Relaxed crystal structures

BaNb2O6 (Pbam), relaxed in r2SCAN+rVV10:
{"group": "Pbam", "cell": {"a": 6.12, "b": 10.378, "c": 3.894}, "sites": [["Ba", "2a", 0, 0, 0], ["Nb", "4h", 0.0472, 0.3478, 0.5], ["O", "4g", 0.0944, 0.3466, 0], ["O", "4h", 0.1115, 0.8068, 0.5], ["O", "4h", 0.1952, 0.5404, 0.5]]}

BaNbVO6 (Pmc21), relaxed in r2SCAN+rVV10:
{"group": "Pmc2_1", "cell": {"a": 3.745, "b": 6.108, "c": 10.213}, "sites": [["Ba", "2a", 0, 0.7572, 0], ["V", "2b", 0.5, 0.7842, 0.3543], ["Nb", "2b", 0.5, 0.7142, 0.6601], ["O", "2a", 0, 0.8292, 0.363], ["O", "2a", 0, 0.6326, 0.6686], ["O", "2b", 0.5, 0.8816, 0.8118], ["O", "2b", 0.5, 0.6614, 0.2066], ["O", "2b", 0.5, 0.9476, 0.5491], ["O", "2b", 0.5, 0.5607, 0.4613]]}

BaTiWO6 (Pmc21), relaxed in r2SCAN+rVV10:
{"group": "Pmc2_1", "cell": {"a": 3.817, "b": 6.054, "c": 10.179}, "sites": [["Ba", "2a", 0, 0.7563, 0], ["Ti", "2b", 0.5, 0.7926, 0.3497], ["W", "2b", 0.5, 0.6951, 0.6474], ["O", "2a", 0, 0.8413, 0.3361], ["O", "2a", 0, 0.6774, 0.6434], ["O", "2b", 0.5, 0.845, 0.8002], ["O", "2b", 0.5, 0.6119, 0.1931], ["O", "2b", 0.5, 0.9406, 0.5358], ["O", "2b", 0.5, 0.5542, 0.4609]]}

Ba2TiNb2WO12 (P1), relaxed in r2SCAN+rVV10:
{"group": "P1", "cell": {"a": 3.938, "b": 6.008, "c": 10.297, "alpha": 90.42, "beta": 90.51, "gamma": 89.86}, "sites": [["Ba", "1a", 0, 0.753, 0], ["Ba", "1a", -0.0054, 0.2481, 0.489], ["Ti", "1a", 0.449, 0.794, 0.351], ["Nb", "1a", 0.5252, 0.6992, 0.6397], ["Nb", "1a", 0.4632, 0.196, 0.8421], ["W", "1a", 0.5509, 0.3037, 0.1471], ["O", "1a", 0.0063, 0.8349, 0.3341], ["O", "1a", -0.0037, 0.6628, 0.6495], ["O", "1a", -0.01, 0.1648, 0.8472], ["O", "1a", 0.007, 0.3163, 0.142], ["O", "1a", 0.494, 0.8665, 0.8004], ["O", "1a", 0.5011, 0.1515, 0.2956], ["O", "1a", 0.4975, 0.6067, 0.1931], ["O", "1a", 0.4924, 0.3607, 0.6894], ["O", "1a", 0.4976, 0.9478, 0.5272], ["O", "1a", 0.4972, 0.0536, 0.0372], ["O", "1a", 0.4837, 0.5505, 0.4585], ["O", "1a", 0.4967, 0.4441, 0.9632]]}

BaTiTeO6 (Pmc21), relaxed in r2SCAN+rVV10:
{"group": "Pmc2_1", "cell": {"a": 3.831, "b": 6.136, "c": 9.901}, "sites": [["Ba", "2a", 0, 0.7486, 0], ["Ti", "2b", 0.5, 0.8171, 0.3439], ["Te", "2b", 0.5, 0.6946, 0.6459], ["O", "2a", 0, 0.8496, 0.3279], ["O", "2a", 0, 0.6696, 0.6514], ["O", "2b", 0.5, 0.8402, 0.8111], ["O", "2b", 0.5, 0.6043, 0.2028], ["O", "2b", 0.5, 0.9521, 0.5403], ["O", "2b", 0.5, 0.5699, 0.468]]}

BaV2O6 (C2/m), relaxed in r2SCAN+rVV10:
{"group": "C2/m", "cell": {"a": 14.367, "b": 3.663, "c": 5.436, "beta": 94}, "sites": [["Ba", "2b", 0, 0.5, 0], ["V", "4i", 0.1651, 0, 0.5375], ["O", "4i", 0.123, 0, 0.8114], ["O", "4i", 0.0775, 0, 0.3246], ["O", "4i", 0.3001, 0, 0.4882]]}

Ba2Pb(TeO3)3 (P3), relaxed in r2SCAN+rVV10:
{"group": "P3", "cell": {"a": 6.099, "c": 8.48}, "sites": [["Pb", "1a", 0, 0, 0.945], ["Ba", "1c", "2/3", "1/3", 0.305], ["Ba", "1b", "1/3", "2/3", 0.6556], ["Te", "1b", "1/3", "2/3", 0.1679], ["Te", "1a", 0, 0, 0.5203], ["Te", "1c", "2/3", "1/3", 0.8662], ["O", "3d", 0.5765, 0.6187, 0.0603], ["O", "3d", 0.2313, 0.9284, 0.4173], ["O", "3d", 0.7492, 0.1145, 0.7536]]}

BaV2O6 (Pbam), relaxed in r2SCAN+rVV10:
{"group": "Pbam", "cell": {"a": 6.473, "b": 10.284, "c": 3.471}, "sites": [["Ba", "2a", 0, 0, 0], ["V", "4h", 0.0203, 0.349, 0.5], ["O", "4g", 0.1132, 0.358, 0], ["O", "4h", 0.0791, 0.7998, 0.5], ["O", "4h", 0.1872, 0.554, 0.5]]}

BaTaVO6 (Pmc21), relaxed in r2SCAN+rVV10:
{"group": "Pmc2_1", "cell": {"a": 3.772, "b": 6.047, "c": 10.189}, "sites": [["Ba", "2a", 0, 0.7577, 0], ["V", "2b", 0.5, 0.7888, 0.3576], ["Ta", "2b", 0.5, 0.7106, 0.6609], ["O", "2a", 0, 0.8235, 0.3658], ["O", "2a", 0, 0.6397, 0.6754], ["O", "2b", 0.5, 0.8874, 0.8138], ["O", "2b", 0.5, 0.6541, 0.2119], ["O", "2b", 0.5, 0.9516, 0.5503], ["O", "2b", 0.5, 0.5621, 0.47]]}

BaTaVO6 (P21), relaxed in r2SCAN+rVV10:
{"group": "P2_1", "cell": {"a": 3.954, "b": 10.037, "c": 5.891, "beta": 89.89}, "sites": [["Ba", "2a", -0.0085, 0, 0.7587], ["V", "2a", 0.576, 0.3546, 0.7923], ["Ta", "2a", 0.5009, 0.6545, 0.6967], ["O", "2a", 0.9879, 0.3564, 0.8096], ["O", "2a", 0.0031, 0.6665, 0.6619], ["O", "2a", 0.5027, 0.8037, 0.898], ["O", "2a", 0.4973, 0.2041, 0.6484], ["O", "2a", 0.5047, 0.5341, 0.9443], ["O", "2a", 0.5079, 0.4654, 0.5498]]}
